Relaxed structures from a DFT study of gaseous AlMeEt; name: ethyl(methyl)aluminium

They can include metastable forms and fragments. An ion may have rearranged or come apart. Learned potentials proposed many of the starting structures.

The neutral form of AlMeEt (1 Al, 3 C and 8 H atoms, doublet), relaxed in ωB97X-D3(BJ):
12
pbc="F F F"
Al -0.141 -0.992 -0.64
C 1.65 -1.372 -1.374
H 2.369 -1.474 -0.552
H 1.708 -2.273 -1.989
H 1.981 -0.523 -1.985
C -1.673 0.956 1.095
C -0.302 0.615 0.502
H -1.645 1.862 1.709
H -2.418 1.115 0.31
H -2.046 0.144 1.727
H 0.074 1.452 -0.104
H 0.442 0.489 1.302

The cation of AlMeEt (1 Al, 3 C and 8 H atoms, charge +1, singlet), relaxed in ωB97X-D3(BJ):
12
pbc="F F F"
Al 0.21 0.817 -0.049
C 1.076 2.225 0.902
H 1.721 2.802 0.232
H 1.693 1.819 1.709
H 0.338 2.905 1.339
C -0.637 -1.955 -0.158
C -0.65 -0.634 -0.961
H 0.379 -2.302 0.045
H -1.163 -1.863 0.794
H -1.139 -2.733 -0.735
H -0.152 -0.758 -1.93
H -1.676 -0.323 -1.188

The anion of AlMeEt (1 Al, 3 C and 8 H atoms, charge -1, singlet), relaxed in ωB97X-D3(BJ):
12
pbc="F F F"
Al 0.227 -0.212 -1.45
C -1.399 1.02 -1.651
H -1.699 1.219 -2.687
H -2.266 0.584 -1.128
H -1.196 1.99 -1.168
C 1.38 -1.012 1.285
C 0.278 -0.198 0.599
H 2.372 -0.671 0.966
H 1.357 -0.969 2.385
H 1.318 -2.069 0.999
H -0.713 -0.541 0.942
H 0.342 0.859 0.908
